Relaxed structures: P63/mmc NbSe2(0001) on Fm-3m Cu(111)

7 cells of NbSe2(0001) on 13 of Cu(111), with [5-1-40] along [3-41]; the film is strained by −0.8% and −0.8% in the plane and +0.5% along its normal. The learned potential PET-MAD placed the film on the substrate, for up to three pairs of terminations. DFT then relaxed up to 6 Å on each side of the interface, with the rest of the substrate held and the rest of the film rigid, and the same atoms of each slab alone.

The interface (78 Cu, 14 Nb and 28 Se atoms), relaxed in r2SCAN+rVV10:
120
Lattice="-2.5239 8.7432 0 -6.3098 -6.5574 0 0 0 35.84" pbc="T T F"
Cu -6.309 -3.648 6.922
Cu -3.785 -3.648 6.922
Cu -7.571 -1.462 6.922
Cu -5.047 -1.462 6.922
Cu -2.523 -1.462 6.922
Cu -6.309 0.724 6.922
Cu -3.785 0.724 6.922
Cu -1.261 0.724 6.922
Cu -7.571 2.909 6.922
Cu -5.047 2.909 6.922
Cu -2.523 2.909 6.922
Cu -3.785 5.095 6.922
Cu -2.523 7.281 6.922
Cu -6.31 -5.106 8.949
Cu -5.048 -2.92 8.949
Cu -6.31 -0.734 8.949
Cu -3.786 -0.734 8.949
Cu -1.262 -0.734 8.949
Cu -7.572 1.452 8.949
Cu -5.048 1.452 8.949
Cu -2.524 1.452 8.949
Cu -6.31 3.638 8.949
Cu -3.786 3.638 8.949
Cu -1.262 3.638 8.949
Cu -5.048 5.823 8.949
Cu -2.524 5.823 8.949
Cu -5.043 -4.369 10.982
Cu -6.305 -2.184 10.982
Cu -3.781 -2.184 10.982
Cu -7.567 0.002 10.982
Cu -5.043 0.002 10.982
Cu -2.519 0.002 10.982
Cu -8.829 2.188 10.982
Cu -6.305 2.188 10.982
Cu -3.781 2.188 10.982
Cu -1.257 2.188 10.982
Cu -5.043 4.374 10.982
Cu -2.519 4.374 10.982
Cu -3.781 6.559 10.982
Cu -6.317 -3.638 13.034
Cu -3.797 -3.633 13.028
Cu -7.579 -1.447 13.029
Cu -5.054 -1.45 13.046
Cu -2.528 -1.446 13.033
Cu -6.323 0.737 13.033
Cu -3.795 0.735 13.027
Cu -1.274 0.735 13.037
Cu -7.579 2.928 13.034
Cu -5.051 2.919 13.038
Cu -2.529 2.927 13.036
Cu -3.799 5.108 13.036
Cu -2.529 7.292 13.036
Cu -6.324 -5.09 15.091
Cu -5.054 -2.909 15.094
Cu -6.318 -0.702 15.094
Cu -3.775 -0.707 15.089
Cu -1.252 -0.723 15.088
Cu -7.574 1.492 15.084
Cu -5.05 1.451 15.077
Cu -2.534 1.488 15.083
Cu -6.296 3.667 15.081
Cu -3.789 3.662 15.098
Cu -1.247 3.67 15.074
Cu -2.527 5.832 15.084
Cu -5.064 5.858 15.077
Cu -5.039 -4.382 17.099
Cu -6.297 -2.158 17.133
Cu -3.794 -2.163 17.126
Cu -7.58 0.045 17.096
Cu -5.028 0.002 17.132
Cu -2.484 0.031 17.097
Cu -6.28 2.2 17.092
Cu -3.806 2.199 17.116
Cu -1.26 2.226 17.098
Cu -5.031 4.417 17.125
Cu -2.492 4.372 17.122
Cu -3.792 6.554 17.1
Cu -6.304 -6.54 17.151
Se -5.144 -4.814 19.431
Se -4.967 -1.385 19.355
Se -1.912 0.174 19.421
Se -7.851 0.478 19.424
Se -4.797 2.054 19.379
Se -1.725 3.594 19.37
Se -4.597 5.494 19.37
Nb -6.052 -3.041 21.08
Nb -2.991 -1.498 21.083
Nb -5.856 0.381 21.081
Nb -2.812 1.952 21.086
Nb -8.751 2.255 21.09
Nb -5.671 3.823 21.084
Nb -2.621 5.362 21.084
Se -5.148 -4.817 22.72
Se -4.971 -1.389 22.72
Se -1.911 0.168 22.722
Se -7.852 0.476 22.721
Se -4.793 2.045 22.725
Se -1.723 3.602 22.727
Se -4.607 5.482 22.724
Se -4.124 -3.176 25.708
Se -7.008 -1.302 25.708
Se -3.943 0.259 25.708
Se -0.879 1.82 25.708
Se -6.828 2.132 25.708
Se -3.763 3.694 25.708
Se -3.583 7.128 25.708
Nb -6.285 -6.506 27.366
Nb -6.105 -3.071 27.366
Nb -3.04 -1.51 27.366
Nb -5.925 0.364 27.366
Nb -2.86 1.925 27.366
Nb -5.744 3.799 27.366
Nb -2.679 5.36 27.366
Se -4.122 -3.176 29.044
Se -7.007 -1.303 29.044
Se -3.942 0.259 29.044
Se -0.877 1.82 29.044
Se -6.827 2.132 29.044
Se -3.762 3.693 29.044
Se -3.582 7.128 29.044

The strained slab of P63/mmc NbSe2(0001) alone (14 Nb and 28 Se atoms), relaxed in r2SCAN+rVV10:
42
Lattice="-2.5239 8.7432 0 -6.3098 -6.5574 0 0 0 23.04" pbc="T T F"
Se -5.158 -4.812 6.683
Se -4.978 -1.378 6.683
Se -1.913 0.184 6.683
Se -7.863 0.496 6.683
Se -4.798 2.057 6.683
Se -1.733 3.619 6.683
Se -4.617 5.492 6.683
Nb -6.051 -3.048 8.367
Nb -2.986 -1.486 8.367
Nb -5.871 0.387 8.367
Nb -2.806 1.948 8.367
Nb -8.755 2.261 8.367
Nb -5.691 3.822 8.367
Nb -2.626 5.383 8.367
Se -5.155 -4.822 10.03
Se -4.975 -1.387 10.03
Se -1.91 0.174 10.03
Se -7.859 0.487 10.03
Se -4.795 2.048 10.03
Se -1.73 3.609 10.03
Se -4.614 5.483 10.03
Se -4.093 -3.162 12.988
Se -6.978 -1.289 12.988
Se -3.913 0.272 12.988
Se -0.848 1.834 12.988
Se -6.798 2.146 12.988
Se -3.733 3.707 12.988
Se -3.553 7.142 12.988
Nb -6.255 -6.492 14.646
Nb -6.075 -3.057 14.646
Nb -3.01 -1.496 14.646
Nb -5.894 0.378 14.646
Nb -2.829 1.939 14.646
Nb -5.714 3.812 14.646
Nb -2.649 5.374 14.646
Se -4.092 -3.163 16.324
Se -6.977 -1.289 16.324
Se -3.912 0.272 16.324
Se -0.847 1.834 16.324
Se -6.796 2.146 16.324
Se -3.732 3.707 16.324
Se -3.551 7.142 16.324
